Relaxed surfaces of CoNiGa2 (Fm-3m)

Miller indices refer to the conventional cell with roughly a = 5.7 Å. A slab's termination, or an adsorbate's site, needn't be the most stable one. Unless it was free, the lattice is the bulk crystal's, which may come from another functional.

A (110) slab (5 Co, 10 Ga and 5 Ni atoms, net moment 6.7 μB), relaxed in r2SCAN:
20
Lattice="4.0721 0 0 0 5.7589 0 0 0 22.1643" pbc="T T F"
Ga 2.036 1.455 6.878
Ga 2.036 4.304 6.878
Co 0 0 7.041
Ni 0 2.879 7.103
Ga 0 1.427 9.03
Ga 0 4.332 9.03
Ni 2.036 0 9.084
Co 2.036 2.879 9.076
Co 0 0 11.082
Ga 2.036 1.435 11.082
Ni 0 2.879 11.082
Ga 2.036 4.324 11.082
Ni 2.036 0 13.08
Ga 0 1.427 13.135
Co 2.036 2.879 13.088
Ga 0 4.332 13.135
Co 0 0 15.124
Ni 0 2.879 15.061
Ga 2.036 1.455 15.286
Ga 2.036 4.304 15.286

A (110) slab with H added as an adsorbate (10 Co, 20 Ga, 1 H and 10 Ni atoms, net moment 13.3 μB), relaxed in r2SCAN with the first 24 atoms held:
41
Lattice="4.0721 5.7589 0 -4.0721 5.7589 0 0 0 22.1643" pbc="T T F"
Ga -2.036 4.304 5.628
Ga 2.036 4.304 5.628
Ga -2.036 7.214 5.628
Ga 2.036 7.214 5.628
Co 0 0 5.791
Co 0 5.759 5.791
Ni 0 2.879 5.853
Ni 0 8.638 5.853
Ga 0 1.427 7.78
Co -2.036 2.879 7.826
Co 2.036 2.879 7.826
Ga 0 4.332 7.78
Ni -2.036 5.759 7.834
Ni 2.036 5.759 7.834
Ga 0 7.186 7.78
Ga 0 10.09 7.78
Co 0 0 9.832
Ni 0 2.879 9.832
Ga -2.036 4.324 9.832
Ga 2.036 4.324 9.832
Co 0 5.759 9.832
Ga -2.036 7.194 9.832
Ga 2.036 7.194 9.832
Ni 0 8.638 9.832
Co -2.035 2.882 11.838
Ni 2.038 5.757 11.85
Co -2.031 8.636 11.836
Ga 0 1.428 11.859
Ga 0.002 4.31 11.896
Ni -2.034 5.765 11.852
Ga 0.008 7.189 11.875
Ga 0.003 10.102 11.889
Ni -0.007 2.808 13.838
Ni 0.001 8.68 13.804
Co 0.002 0.043 13.911
Co 0.007 5.716 13.878
Ga -1.943 7.214 13.983
Ga 1.964 7.213 13.979
Ga -2.029 4.29 14.065
Ga 2.036 4.29 14.065
H 0.23 1.494 14.81

A (110) slab with H added as an adsorbate (10 Co, 20 Ga, 1 H and 10 Ni atoms, net moment 11.4 μB), relaxed in r2SCAN with the first 24 atoms held:
41
Lattice="4.0721 5.7589 0 -4.0721 5.7589 0 0 0 22.1643" pbc="T T F"
Ga -2.036 4.304 5.628
Ga 2.036 4.304 5.628
Ga -2.036 7.214 5.628
Ga 2.036 7.214 5.628
Co 0 0 5.791
Co 0 5.759 5.791
Ni 0 2.879 5.853
Ni 0 8.638 5.853
Ga 0 1.427 7.78
Co -2.036 2.879 7.826
Co 2.036 2.879 7.826
Ga 0 4.332 7.78
Ni -2.036 5.759 7.834
Ni 2.036 5.759 7.834
Ga 0 7.186 7.78
Ga 0 10.09 7.78
Co 0 0 9.832
Ni 0 2.879 9.832
Ga -2.036 4.324 9.832
Ga 2.036 4.324 9.832
Co 0 5.759 9.832
Ga -2.036 7.194 9.832
Ga 2.036 7.194 9.832
Ni 0 8.638 9.832
Co -2.034 2.88 11.845
Ni -2.051 5.759 11.842
Ni 2.055 5.759 11.844
Co -2.034 8.638 11.845
Ga 0.001 1.446 11.882
Ga 0.002 4.324 11.87
Ga 0.002 7.194 11.87
Ga 0.001 10.072 11.882
Ni 0 2.905 13.806
Co -4.066 5.759 13.841
Co 0.008 5.759 13.821
Ni 0 8.612 13.806
Ga -2.045 4.335 14.045
Ga -2.045 7.183 14.045
Ga 2.052 4.334 14.051
Ga 2.052 7.184 14.051
H -3.998 5.759 15.316

A (110) slab with H added as an adsorbate (10 Co, 20 Ga, 1 H and 10 Ni atoms, net moment 13 μB), relaxed in r2SCAN with the first 24 atoms held:
41
Lattice="4.0721 5.7589 0 -4.0721 5.7589 0 0 0 22.1643" pbc="T T F"
Ga -2.036 4.304 5.628
Ga 2.036 4.304 5.628
Ga -2.036 7.214 5.628
Ga 2.036 7.214 5.628
Co 0 0 5.791
Co 0 5.759 5.791
Ni 0 2.879 5.853
Ni 0 8.638 5.853
Ga 0 1.427 7.78
Co -2.036 2.879 7.826
Co 2.036 2.879 7.826
Ga 0 4.332 7.78
Ni -2.036 5.759 7.834
Ni 2.036 5.759 7.834
Ga 0 7.186 7.78
Ga 0 10.09 7.78
Co 0 0 9.832
Ni 0 2.879 9.832
Ga -2.036 4.324 9.832
Ga 2.036 4.324 9.832
Co 0 5.759 9.832
Ga -2.036 7.194 9.832
Ga 2.036 7.194 9.832
Ni 0 8.638 9.832
Co -2.025 2.879 11.834
Co 2.019 2.879 11.843
Ni -2.036 5.758 11.83
Ni 2.036 5.759 11.83
Ga 0 1.433 11.897
Ga 0 4.326 11.897
Ga -0.002 7.193 11.877
Ga -0.002 10.084 11.877
Ni 0.008 8.638 13.8
Ni 0.007 2.879 13.887
Co -4.057 5.744 13.869
Co 0.015 5.773 13.869
Ga -2.034 4.296 14.023
Ga 2.052 4.298 14.029
Ga -2.02 7.22 14.029
Ga 2.038 7.222 14.023
H -0.153 2.879 15.349

A (110) slab with CO added as an adsorbate (1 C, 10 Co, 20 Ga, 10 Ni and 1 O atoms, net moment 12.1 μB), relaxed in r2SCAN with the first 24 atoms held:
42
Lattice="4.0721 5.7589 0 -4.0721 5.7589 0 0 0 22.1643" pbc="T T F"
Ga -2.036 4.304 5.628
Ga 2.036 4.304 5.628
Ga -2.036 7.214 5.628
Ga 2.036 7.214 5.628
Co 0 0 5.791
Co 0 5.759 5.791
Ni 0 2.879 5.853
Ni 0 8.638 5.853
Ga 0 1.427 7.78
Co -2.036 2.879 7.826
Co 2.036 2.879 7.826
Ga 0 4.332 7.78
Ni -2.036 5.759 7.834
Ni 2.036 5.759 7.834
Ga 0 7.186 7.78
Ga 0 10.09 7.78
Co 0 0 9.832
Ni 0 2.879 9.832
Ga -2.036 4.324 9.832
Ga 2.036 4.324 9.832
Co 0 5.759 9.832
Ga -2.036 7.194 9.832
Ga 2.036 7.194 9.832
Ni 0 8.638 9.832
Co -2.035 2.88 11.831
Co 2.037 2.88 11.831
Ga 0.001 1.422 11.902
Ga 0.001 4.324 11.862
Ni -2.055 5.759 11.859
Ni 2.056 5.759 11.86
Ga 0.001 7.194 11.863
Ga 0.001 10.096 11.902
Ni 0.002 2.889 13.793
Co 0.001 5.759 13.811
Ni 0.002 8.63 13.793
Ga -2.015 4.312 14.012
Ga 2.018 4.313 14.013
Co -4.07 5.759 14.01
Ga -2.015 7.207 14.012
Ga 2.018 7.206 14.013
C -4.064 5.762 15.736
O -4.061 5.767 16.886
